Relaxed crystal structures

KBH4 (P4/nmm), relaxed in PBE:
{"group": "P4/nmm", "origin": 1, "cell": {"a": 5.823, "c": 4.28}, "sites": [["B", "2a", 0, 0, 0], ["K", "2c", 0, 0.5, 0.7039], ["H", "8i", 0, 0.1713, 0.1678]]}

KB2H7 (P21212), relaxed in PBE:
{"group": "P2_12_12", "cell": {"a": 6.283, "b": 7.51, "c": 4.925}, "sites": [["K", "2b", 0, 0.5, 0.2553], ["B", "4c", -0.1497, 0.0752, 0.2528], ["H", "2a", 0, 0, 0.3974], ["H", "4c", 0.2875, 0.037, 0.2281], ["H", "4c", 0.8096, 0.1815, 0.4334], ["H", "4c", 0.9003, 0.1481, 0.0434]]}

KB2H7 (C2), no spin, relaxed in PBE:
{"group": "C2", "cell": {"a": 8.675, "b": 4.867, "c": 8.022, "beta": 135.08}, "sites": [["K", "2b", 0, 0.97, 0.5], ["B", "4c", 0.1291, -0.017, 0.1928], ["H", "2a", 0, 0.1302, 0], ["H", "4c", 0.2982, 0.9587, 0.2444], ["H", "4c", 0.139, 0.1662, 0.3045], ["H", "4c", 0.0591, 0.7716, 0.1977]]}

K2Zr3H14 (R-3m), relaxed in PBE:
{"group": "R-3m", "cell": {"a": 6.666, "c": 17.997}, "sites": [["K", "6c", 0, 0, 0.1339], ["Zr", "9e", 0.5, 0, 0], ["H", "6c", 0, 0, 0.3405], ["H", "18h", 0.2065, 0.7935, 0.9341], ["H", "18h", 0.1955, 0.8045, 0.0606]]}

KZrH5 (P4/n), no spin, relaxed in PBE:
{"group": "P4/n", "origin": 1, "cell": {"a": 4.932, "c": 6.417}, "sites": [["K", "2b", 0, 0, 0.5], ["Zr", "2c", 0, 0.5, 0.0349], ["H", "2c", 0, 0.5, 0.3381], ["H", "8g", 0.2077, 0.1663, 0.1469]]}

KTiH5 (P4/n), relaxed in PBE:
{"group": "P4/n", "origin": 1, "cell": {"a": 4.614, "c": 6.239}, "sites": [["K", "2b", 0, 0, 0.5], ["Ti", "2c", 0, 0.5, 0.0324], ["H", "2c", 0, 0.5, 0.3181], ["H", "8g", 0.2133, 0.1727, 0.1405]]}

KTaH6 (P-4m2), no spin, relaxed in PBE:
{"group": "P-4m2", "cell": {"a": 3.826, "c": 6.076}, "sites": [["Ta", "1a", 0, 0, 0], ["K", "1c", 0.5, 0.5, 0.5], ["H", "2g", 0, 0.5, 0.0945], ["H", "4j", 0.2347, 0, 0.2516]]}

KHfH5 (P4/n), relaxed in PBE:
{"group": "P4/n", "origin": 1, "cell": {"a": 4.863, "c": 6.399}, "sites": [["K", "2b", 0, 0, 0.5], ["Hf", "2c", 0, 0.5, 0.0356], ["H", "2c", 0, 0.5, 0.3369], ["H", "8g", 0.2073, 0.1655, 0.1466]]}
